Relaxed structures: Im-3m Cs(110) on P63/mcm Ti5Si3(10-10)

3 cells of Cs(110) on 2 of Ti5Si3(10-10), with [1-1-1] along [0001]; the film is strained by −1.4% and −4.3% in the plane and +1.9% along its normal. The learned potential PET-MAD placed the film on the substrate, for up to three pairs of terminations. DFT then relaxed up to 6 Å on each side of the interface, with the rest of the substrate held and the rest of the film rigid, and the same atoms of each slab alone.

The interface (Cs9Si24Ti40), relaxed in r2SCAN+rVV10:
73
Lattice="5.1035 0 0 0 14.8799 0 0 0 38.4" pbc="T T F"
Si 1.276 2.251 7.55
Si 3.826 5.204 7.549
Si 1.276 9.691 7.55
Si 3.826 12.644 7.549
Ti 0 0.006 7.918
Ti 2.55 0.009 7.92
Ti 0 7.446 7.918
Ti 2.55 7.449 7.92
Ti 3.833 2.777 8.407
Ti 1.278 4.681 8.392
Ti 3.833 10.217 8.407
Ti 1.278 12.121 8.392
Si 3.83 0.818 10.052
Ti 1.277 1.898 10.087
Ti 3.825 5.544 10.087
Si 1.274 6.625 10.05
Si 3.83 8.258 10.052
Ti 1.277 9.338 10.087
Ti 3.825 12.984 10.087
Si 1.274 14.065 10.05
Ti 3.826 2.793 11.667
Ti 1.274 4.647 11.665
Ti 3.826 10.233 11.667
Ti 1.274 12.087 11.665
Ti 0.001 0 12.195
Ti 2.552 0.001 12.194
Ti 0.001 7.44 12.195
Ti 2.552 7.441 12.194
Si 1.276 2.261 12.575
Si 3.828 5.179 12.575
Si 1.276 9.701 12.575
Si 3.828 12.619 12.575
Si 3.828 1.459 13.965
Si 1.276 5.981 13.965
Si 3.828 8.899 13.965
Si 1.276 13.421 13.965
Ti 0 11.159 14.347
Ti 2.551 11.159 14.347
Ti 0 3.72 14.352
Ti 2.551 3.72 14.352
Ti 1.276 0.918 14.874
Ti 3.828 6.52 14.876
Ti 1.276 8.364 14.869
Ti 3.828 13.954 14.877
Ti 3.827 1.849 16.496
Si 1.275 2.886 16.488
Si 3.828 4.548 16.482
Ti 1.276 5.586 16.478
Ti 3.826 9.279 16.484
Si 1.274 10.341 16.484
Si 3.827 11.968 16.487
Ti 1.275 13.03 16.483
Ti 1.275 8.366 18.09
Ti 3.826 13.922 18.105
Ti 1.275 0.964 18.168
Ti 3.827 6.473 18.174
Ti 2.564 3.707 18.574
Ti 5.09 3.707 18.574
Ti 0 11.151 18.598
Ti 2.548 11.151 18.597
Si 1.275 5.927 19.027
Si 3.826 8.909 19.031
Si 1.272 13.394 19.029
Si 3.826 1.474 19.069
Cs 1.27 8.236 21.813
Cs 3.798 13.443 21.806
Cs 1.265 2.753 21.921
Cs 0.629 0.382 26.448
Cs 2.33 5.342 26.448
Cs 4.031 10.302 26.448
Cs 4.032 2.861 30.883
Cs 0.63 7.821 30.883
Cs 2.331 12.781 30.883

The strained slab of Im-3m Cs(110) alone (Cs9), relaxed in r2SCAN+rVV10:
9
Lattice="5.1035 0 0 0 14.8799 0 0 0 22.4" pbc="T T F"
Cs 3.938 2.831 6.762
Cs 0.535 7.791 6.762
Cs 2.236 12.751 6.762
Cs 0.535 0.351 11.203
Cs 2.236 5.311 11.203
Cs 3.938 10.271 11.203
Cs 3.939 2.829 15.638
Cs 0.537 7.789 15.638
Cs 2.238 12.749 15.638

The interface (Cs9Si24Ti40), relaxed in r2SCAN+rVV10:
73
Lattice="5.1035 0 0 0 14.8799 0 0 0 36" pbc="T T F"
Ti 1.276 1.011 6.518
Ti 3.826 6.434 6.518
Ti 1.276 8.451 6.518
Ti 3.826 13.874 6.518
Ti 0.002 3.72 6.946
Ti 2.549 3.722 6.944
Ti 0.002 11.16 6.946
Ti 2.549 11.162 6.944
Si 3.829 1.453 7.163
Si 1.275 5.988 7.167
Si 3.829 8.893 7.163
Si 1.275 13.428 7.167
Si 1.278 2.285 8.709
Si 3.829 5.155 8.708
Si 1.278 9.725 8.709
Si 3.829 12.595 8.708
Ti 0 0.001 9.006
Ti 2.552 0 9.004
Ti 0 7.441 9.006
Ti 2.552 7.44 9.004
Ti 3.828 2.781 9.59
Ti 1.276 4.658 9.59
Ti 3.828 10.221 9.59
Ti 1.276 12.098 9.59
Si 3.828 0.802 11.176
Ti 1.276 1.86 11.176
Ti 3.828 5.58 11.176
Si 1.276 6.638 11.176
Si 3.828 8.242 11.176
Ti 1.276 9.3 11.176
Ti 3.828 13.02 11.176
Si 1.276 14.078 11.176
Ti 3.819 2.795 12.783
Ti 1.284 4.643 12.781
Ti 3.813 10.24 12.773
Ti 1.281 12.086 12.777
Ti 2.549 0.001 13.322
Ti 5.1 0.005 13.3
Ti 2.55 7.441 13.316
Ti 5.103 7.435 13.3
Si 1.255 2.259 13.716
Si 3.847 5.18 13.713
Si 1.246 9.698 13.704
Si 3.847 12.625 13.707
Si 3.848 1.45 15.07
Si 1.259 5.987 15.066
Si 3.847 8.895 15.053
Si 1.242 13.435 15.062
Ti 2.542 11.164 15.424
Ti 0.006 3.718 15.545
Ti 2.554 3.716 15.454
Ti 5.091 11.164 15.525
Ti 3.81 6.517 16.039
Ti 1.297 8.372 16.033
Ti 3.79 13.939 16.049
Ti 1.298 0.943 16.064
Ti 3.925 1.904 17.491
Ti 1.205 5.59 17.503
Ti 3.91 9.307 17.48
Ti 1.136 12.971 17.476
Si 3.693 4.517 17.634
Si 1.414 10.384 17.617
Si 1.431 2.961 17.707
Si 3.649 11.919 17.662
Cs 2.919 14.26 20.468
Cs 1.31 8.966 20.841
Cs 4.483 3.997 21.01
Cs 0.803 1.487 25.232
Cs 2.504 6.447 25.232
Cs 4.205 11.407 25.232
Cs 4.206 3.966 29.667
Cs 0.804 8.926 29.667
Cs 2.505 13.886 29.667

The interface (Cs9Si24Ti40), relaxed in r2SCAN+rVV10:
73
Lattice="5.1035 0 0 0 14.8799 0 0 0 36" pbc="T T F"
Si 1.265 2.916 6.527
Si 3.837 4.53 6.528
Si 1.265 10.356 6.527
Si 3.837 11.97 6.528
Ti 3.82 1.917 6.63
Ti 1.281 5.529 6.63
Ti 3.82 9.357 6.63
Ti 1.281 12.969 6.63
Ti 1.275 0.944 8.11
Ti 3.829 6.496 8.11
Ti 1.275 8.384 8.11
Ti 3.829 13.936 8.11
Ti 0 3.72 8.678
Ti 2.552 3.721 8.671
Ti 0 11.16 8.678
Ti 2.552 11.161 8.671
Si 3.826 1.449 9.06
Si 1.276 5.991 9.059
Si 3.826 8.889 9.06
Si 1.276 13.431 9.059
Si 1.278 2.254 10.435
Si 3.828 5.185 10.437
Si 1.278 9.694 10.435
Si 3.828 12.625 10.437
Ti 0 0 10.828
Ti 2.552 0 10.827
Ti 0 7.44 10.828
Ti 2.552 7.44 10.827
Ti 3.828 2.79 11.344
Ti 1.276 4.65 11.344
Ti 3.828 10.23 11.344
Ti 1.276 12.09 11.344
Ti 1.268 9.293 12.943
Ti 3.831 13.031 12.947
Si 3.828 0.801 12.973
Ti 1.276 1.866 12.956
Ti 3.825 5.583 12.95
Si 1.277 6.642 12.965
Si 3.819 8.238 12.962
Si 1.278 14.092 12.973
Ti 3.829 2.769 14.583
Ti 1.266 4.694 14.594
Ti 3.812 10.215 14.554
Ti 1.284 12.129 14.582
Ti 5.097 7.44 15.124
Ti 2.545 7.454 15.137
Ti 0.001 0.014 15.156
Ti 2.552 0.007 15.156
Si 1.28 2.305 15.437
Si 3.814 5.151 15.425
Si 1.25 9.74 15.411
Si 3.841 12.598 15.419
Si 3.823 1.466 17.033
Si 1.26 6.029 17.038
Si 3.845 8.892 16.988
Si 1.274 13.434 17.052
Ti 2.539 3.746 17.245
Ti 5.098 3.745 17.22
Ti 2.555 11.157 17.166
Ti 5.094 11.161 17.224
Ti 1.279 1.041 17.631
Ti 3.805 6.414 17.606
Ti 1.296 8.515 17.619
Ti 3.822 13.857 17.622
Cs 3.895 2.192 20.737
Cs 1.543 12.17 20.699
Cs 1.009 6.417 20.777
Cs 2.736 4.936 25.238
Cs 4.437 9.896 25.238
Cs 1.035 14.856 25.238
Cs 4.438 2.455 29.672
Cs 1.036 7.415 29.672
Cs 2.737 12.375 29.672
